Relaxed surfaces of ZnSe2 (Pa-3)

Miller indices refer to the conventional cell with roughly a = 6.4 Å. A slab's termination, or an adsorbate's site, needn't be the most stable one. Unless it was free, the lattice is the bulk crystal's, which may come from another functional.

A (100) slab (16 Se and 8 Zn atoms), relaxed in r2SCAN with the first 12 atoms held:
24
Lattice="6.3073 0 0 0 6.3073 0 0 0 24.767" pbc="T T F"
Se 2.491 2.301 5.607
Se 0.662 5.454 5.607
Zn 0.248 3.042 6.558
Zn 2.906 6.196 6.558
Se 5.623 0.598 6.94
Se 3.838 3.751 6.94
Se 2.471 0.683 8.874
Se 0.683 3.837 8.874
Zn 0 0 9.557
Zn 3.154 3.154 9.557
Se 5.624 2.471 10.24
Se 3.837 5.624 10.24
Se 2.458 2.448 12.034
Se 0.696 5.602 12.034
Zn 3.069 0.019 12.825
Zn 0.085 3.173 12.825
Se 5.59 0.677 13.334
Se 3.871 3.831 13.334
Se 2.46 0.615 15.339
Se 0.694 3.769 15.339
Zn 3.449 3.075 15.652
Zn 6.012 6.229 15.652
Se 5.645 2.312 16.656
Se 3.816 5.466 16.656

A (100) slab with CO added as an adsorbate (1 C, 1 O, 16 Se and 8 Zn atoms), relaxed in r2SCAN with the first 12 atoms held:
26
Lattice="6.3073 0 0 0 6.3073 0 0 0 24.767" pbc="T T F"
Se 2.491 2.301 5.607
Se 0.662 5.454 5.607
Zn 0.248 3.042 6.558
Zn 2.906 6.196 6.558
Se 5.623 0.598 6.94
Se 3.838 3.751 6.94
Se 2.471 0.683 8.874
Se 0.683 3.837 8.874
Zn 0 0 9.557
Zn 3.154 3.154 9.557
Se 5.624 2.471 10.24
Se 3.837 5.624 10.24
Se 2.46 2.448 12.014
Se 0.692 5.609 12.045
Zn 3.102 0.034 12.786
Zn 0.054 3.139 12.775
Se 3.865 3.845 13.304
Se 5.604 0.657 13.392
Se 2.471 0.657 15.306
Se 0.685 3.757 15.255
Zn 3.405 3.105 15.612
Zn 6.099 6.215 15.797
Se 5.617 2.398 16.636
Se 3.772 5.476 16.633
C 0.539 5.915 17.99
O 0.727 5.941 19.1
